Crystal record: Sc6HfTi3N8 (Cm)

This crystal was derived from Sc3Zr2N4 (R-3m; itself a constructed crystal) by replacing Zr by Hf, then replacing 75% of the Hf by Ti in an ordered pattern.

The geometry is from r2SCAN (500 eV cutoff) under symmetry constraints. Values from the hybrid HSE06 and PBEsol follow a separate relaxation.

Computing times, on virtual CPUs of a shared AMD EPYC server
Method | k-points | One run
r2SCAN | 10×6×10 | 3.5 min on 4 CPUs
PBEsol | 10×6×10 | 3.7 min on 2 CPUs
HSE06 | 10×6×10 | 3 min on 16 CPUs
One run is the wall time to compute the 18-atom cell from scratch, at fixed geometry with those k-points, plus any analysis of its bands, orbitals and charges, which differs between methods.

HSE06 tends to make a metal's bands too wide and its moments too large, so a GGA is often nearer to measurement. The density of states is a broadened average over interpolated bands, and can be 20% or more from the value at the Fermi level itself.

Formation energy (eV/atom): r2SCAN gives −1.851, HSE06 gives −1.752, PBEsol gives −1.803
Volume per atom (Å³): r2SCAN gives 12.11, HSE06 gives 11.99, PBEsol gives 11.85
Density of states within 0.4 eV of E_F (states/eV per atom): r2SCAN gives 0.37, HSE06 gives 0.27, PBEsol gives 0.37

It has no band gap in r2SCAN, and the states at the Fermi level are mainly Sc d and Ti d. It has none in HSE06 either.

At 0 K, the machine-learned potential MACE-MPA-0 finds no imaginary vibration in a supercell of 72 atoms. Its r2SCAN energy of mixing from Sc3Hf2N4 and Sc3Ti2N4 in the R-3m structure is +4 meV/atom.

The crystal is monoclinic, Cm (No. 8), with a = 25.815 Å, b = 3.128 Å, c = 5.414 Å, β = 94.0°. Its sites are N 2a (0.1454, 0, 0.049), 2a (0.6453, 0, 0.549), 2a (0.8524, 0, 0.954), 2a (0.3532, 0, 0.446), 2a (0.4499, 0, 0.153), 2a (0.9507, 0, 0.647), 2a (0.5521, 0, 0.851), 2a (0.0522, 0, 0.351); Sc 2a (0.0026, 0, 0.003), 2a (0.5019, 0, 0.498), 2a (0.3046, 0, 0.104), 2a (0.8048, 0, 0.598), 2a (0.6921, 0, 0.897), 2a (0.1922, 0, 0.398); Ti 2a (0.0991, 0, 0.700), 2a (0.5993, 0, 0.200), 2a (0.9003, 0, 0.299); Hf 2a (0.4019, 0, 0.801).